Relaxed surfaces of NiBi3 (Pnma)

Miller indices refer to the conventional cell with roughly a = 8.9 Å, b = 4.1 Å, c = 11.5 Å. A slab's termination, or an adsorbate's site, needn't be the most stable one. Unless it was free, the lattice is the bulk crystal's, which may come from another functional.

A (001) slab (12 Bi and 4 Ni atoms), relaxed in RPBE:
16
Lattice="4.0847 0 0 0 9.1851 0 0 0 24.5291" pbc="T T F"
Bi 3.064 5.467 7.134
Bi 1.021 2.793 7.888
Bi 1.021 7.951 8.273
Ni 1.021 5.345 8.991
Ni 3.064 3.815 9.419
Bi 3.064 1.201 10.149
Bi 3.064 6.434 10.488
Bi 1.021 3.734 11.279
Bi 1.021 8.326 13.25
Bi 3.064 1.841 14.041
Bi 3.064 5.794 14.38
Ni 3.064 8.408 15.11
Ni 1.021 0.753 15.538
Bi 1.021 3.359 16.256
Bi 1.021 7.385 16.642
Bi 3.064 0.874 17.396

A (001) slab with H added as an adsorbate (24 Bi, 1 H and 8 Ni atoms), relaxed in RPBE with the first 16 atoms held:
33
Lattice="8.1694 0 0 0 9.1851 0 0 0 24.5291" pbc="T T F"
Bi 3.064 5.467 5.884
Bi 7.148 5.467 5.884
Bi 1.021 2.793 6.638
Bi 5.106 2.793 6.638
Bi 1.021 7.951 7.023
Bi 5.106 7.951 7.023
Ni 1.021 5.345 7.741
Ni 5.106 5.345 7.741
Ni 3.064 3.815 8.169
Ni 7.148 3.815 8.169
Bi 3.064 1.201 8.899
Bi 7.148 1.201 8.899
Bi 3.064 6.434 9.238
Bi 7.148 6.434 9.238
Bi 1.021 3.734 10.029
Bi 5.106 3.734 10.029
Bi 1.015 8.42 11.994
Bi 5.102 8.385 12.01
Bi 3.062 1.8 12.862
Bi 7.144 1.808 12.865
Bi 3.183 5.833 13.011
Bi 7.029 5.832 13.022
Ni 3.068 8.374 13.88
Ni 7.13 8.384 13.88
Ni 1.018 0.658 14.336
Ni 5.099 0.765 14.451
Bi 1.033 3.216 15.122
Bi 1.011 7.211 15.293
Bi 5.102 7.259 15.348
Bi 5.093 3.202 15.704
Bi 2.98 0.703 16.236
Bi 7.217 0.715 16.236
H 5.073 2.801 17.532

A (001) slab with H added as an adsorbate (24 Bi, 1 H and 8 Ni atoms), relaxed in RPBE with the first 16 atoms held:
33
Lattice="8.1694 0 0 0 9.1851 0 0 0 24.5291" pbc="T T F"
Bi 3.064 5.467 5.884
Bi 7.148 5.467 5.884
Bi 1.021 2.793 6.638
Bi 5.106 2.793 6.638
Bi 1.021 7.951 7.023
Bi 5.106 7.951 7.023
Ni 1.021 5.345 7.741
Ni 5.106 5.345 7.741
Ni 3.064 3.815 8.169
Ni 7.148 3.815 8.169
Bi 3.064 1.201 8.899
Bi 7.148 1.201 8.899
Bi 3.064 6.434 9.238
Bi 7.148 6.434 9.238
Bi 1.021 3.734 10.029
Bi 5.106 3.734 10.029
Bi 5.106 8.333 12.013
Bi 1.021 8.001 12.128
Bi 3.15 1.604 12.784
Bi 7.062 1.604 12.784
Bi 3.082 5.593 13.246
Bi 7.13 5.593 13.246
Ni 3.027 8.222 13.961
Ni 7.185 8.222 13.961
H 1.021 2.285 14.106
Ni 1.021 0.746 14.257
Ni 5.106 0.523 14.382
Bi 5.106 3.138 15.062
Bi 1.021 4.261 15.188
Bi 5.106 7.266 15.507
Bi 1.021 7.453 15.733
Bi 3.042 0.792 16.177
Bi 7.17 0.792 16.177

A (001) slab with H added as an adsorbate (24 Bi, 1 H and 8 Ni atoms), relaxed in RPBE with the first 16 atoms held:
33
Lattice="8.1694 0 0 0 9.1851 0 0 0 24.5291" pbc="T T F"
Bi 3.064 5.467 5.884
Bi 7.148 5.467 5.884
Bi 1.021 2.793 6.638
Bi 5.106 2.793 6.638
Bi 1.021 7.951 7.023
Bi 5.106 7.951 7.023
Ni 1.021 5.345 7.741
Ni 5.106 5.345 7.741
Ni 3.064 3.815 8.169
Ni 7.148 3.815 8.169
Bi 3.064 1.201 8.899
Bi 7.148 1.201 8.899
Bi 3.064 6.434 9.238
Bi 7.148 6.434 9.238
Bi 1.021 3.734 10.029
Bi 5.106 3.734 10.029
Bi 5.111 8.433 11.982
Bi 1.061 8.295 12.059
Bi 3.103 1.767 12.858
Bi 7.172 1.928 12.929
Bi 3.278 5.845 12.949
Bi 7.098 5.865 13.187
Ni 7.158 8.471 13.849
H 1.884 4.344 13.939
Ni 3.071 8.355 13.94
Ni 5.119 0.714 14.365
Ni 1.027 0.803 14.376
Bi 5.133 3.292 15.113
Bi 0.845 3.366 15.253
Bi 5.146 7.345 15.431
Bi 0.972 7.368 15.399
Bi 3.06 0.9 16.197
Bi 7.111 0.636 16.283

A (001) slab with O added as an adsorbate (24 Bi, 8 Ni and 1 O atoms), relaxed in RPBE with the first 16 atoms held:
33
Lattice="8.1694 0 0 0 9.1851 0 0 0 24.5291" pbc="T T F"
Bi 3.064 5.467 5.884
Bi 7.148 5.467 5.884
Bi 1.021 2.793 6.638
Bi 5.106 2.793 6.638
Bi 1.021 7.951 7.023
Bi 5.106 7.951 7.023
Ni 1.021 5.345 7.741
Ni 5.106 5.345 7.741
Ni 3.064 3.815 8.169
Ni 7.148 3.815 8.169
Bi 3.064 1.201 8.899
Bi 7.148 1.201 8.899
Bi 3.064 6.434 9.238
Bi 7.148 6.434 9.238
Bi 1.021 3.734 10.029
Bi 5.106 3.734 10.029
Bi 1.039 8.508 11.991
Bi 5.088 8.508 11.991
Bi 3.064 1.872 12.902
Bi 3.064 5.925 12.929
Bi 7.148 2.076 13.123
Bi 7.148 5.955 13.117
Ni 7.148 8.535 13.837
Ni 3.064 8.433 13.885
Ni 1.049 0.812 14.416
Ni 5.078 0.812 14.416
O 3.064 4.108 14.493
Bi 1.002 7.373 15.342
Bi 5.125 7.373 15.342
Bi 1.059 3.317 15.401
Bi 5.068 3.317 15.401
Bi 7.148 0.673 16.313
Bi 3.064 0.806 16.306

A (001) slab with O added as an adsorbate (24 Bi, 8 Ni and 1 O atoms), relaxed in RPBE with the first 16 atoms held:
33
Lattice="8.1694 0 0 0 9.1851 0 0 0 24.5291" pbc="T T F"
Bi 3.064 5.467 5.884
Bi 7.148 5.467 5.884
Bi 1.021 2.793 6.638
Bi 5.106 2.793 6.638
Bi 1.021 7.951 7.023
Bi 5.106 7.951 7.023
Ni 1.021 5.345 7.741
Ni 5.106 5.345 7.741
Ni 3.064 3.815 8.169
Ni 7.148 3.815 8.169
Bi 3.064 1.201 8.899
Bi 7.148 1.201 8.899
Bi 3.064 6.434 9.238
Bi 7.148 6.434 9.238
Bi 1.021 3.734 10.029
Bi 5.106 3.734 10.029
Bi 1.029 8.292 12.045
Bi 5.098 8.292 12.045
Bi 3.064 1.778 12.904
Bi 7.148 1.921 12.981
Bi 3.064 5.872 13.085
Bi 7.148 5.808 13.181
Ni 7.148 8.434 13.85
Ni 3.064 8.392 13.892
Ni 1.004 0.659 14.438
Ni 5.123 0.659 14.438
Bi 1.071 3.309 15.076
Bi 5.056 3.309 15.076
Bi 0.838 7.268 15.531
Bi 5.289 7.268 15.531
Bi 3.064 0.785 16.23
Bi 7.148 0.797 16.319
O 7.148 7.784 16.928

A (001) slab with O added as an adsorbate (24 Bi, 8 Ni and 1 O atoms), relaxed in RPBE with the first 16 atoms held:
33
Lattice="8.1694 0 0 0 9.1851 0 0 0 24.5291" pbc="T T F"
Bi 3.064 5.467 5.884
Bi 7.148 5.467 5.884
Bi 1.021 2.793 6.638
Bi 5.106 2.793 6.638
Bi 1.021 7.951 7.023
Bi 5.106 7.951 7.023
Ni 1.021 5.345 7.741
Ni 5.106 5.345 7.741
Ni 3.064 3.815 8.169
Ni 7.148 3.815 8.169
Bi 3.064 1.201 8.899
Bi 7.148 1.201 8.899
Bi 3.064 6.434 9.238
Bi 7.148 6.434 9.238
Bi 1.021 3.734 10.029
Bi 5.106 3.734 10.029
Bi 5.123 8.4 12.037
Bi 1.003 8.267 12.089
Bi 3.029 1.854 12.919
Bi 7.142 1.924 13.046
Bi 3.128 5.878 12.971
Bi 7.111 5.867 13.067
Ni 3.06 8.384 13.908
Ni 7.141 8.411 13.997
Ni 1.028 0.662 14.438
Ni 5.079 0.705 14.37
Bi 4.978 3.264 15.122
Bi 1.035 3.231 15.231
Bi 5.074 7.292 15.393
Bi 0.943 7.262 15.573
Bi 3.106 0.793 16.276
Bi 7.257 0.694 16.439
O 0.163 8.215 17.369

A (001) slab (24 Bi and 8 Ni atoms), relaxed in RPBE with the first 16 atoms held:
32
Lattice="8.1694 0 0 0 9.1851 0 0 0 24.5291" pbc="T T F"
Bi 3.064 5.467 5.884
Bi 7.148 5.467 5.884
Bi 1.021 2.793 6.638
Bi 5.106 2.793 6.638
Bi 1.021 7.951 7.023
Bi 5.106 7.951 7.023
Ni 1.021 5.345 7.741
Ni 5.106 5.345 7.741
Ni 3.064 3.815 8.169
Ni 7.148 3.815 8.169
Bi 3.064 1.201 8.899
Bi 7.148 1.201 8.899
Bi 3.064 6.434 9.238
Bi 7.148 6.434 9.238
Bi 1.021 3.734 10.029
Bi 5.106 3.734 10.029
Bi 1.022 8.321 12.057
Bi 5.103 8.324 12.057
Bi 3.068 1.845 12.853
Bi 7.151 1.852 12.857
Bi 3.078 5.797 13.191
Bi 7.147 5.811 13.193
Ni 3.065 8.411 13.924
Ni 7.145 8.423 13.918
Ni 1.027 0.756 14.342
Ni 5.109 0.759 14.353
Bi 1.021 3.36 15.068
Bi 5.098 3.375 15.056
Bi 1.016 7.391 15.446
Bi 5.107 7.384 15.445
Bi 3.067 0.89 16.204
Bi 7.156 0.885 16.203
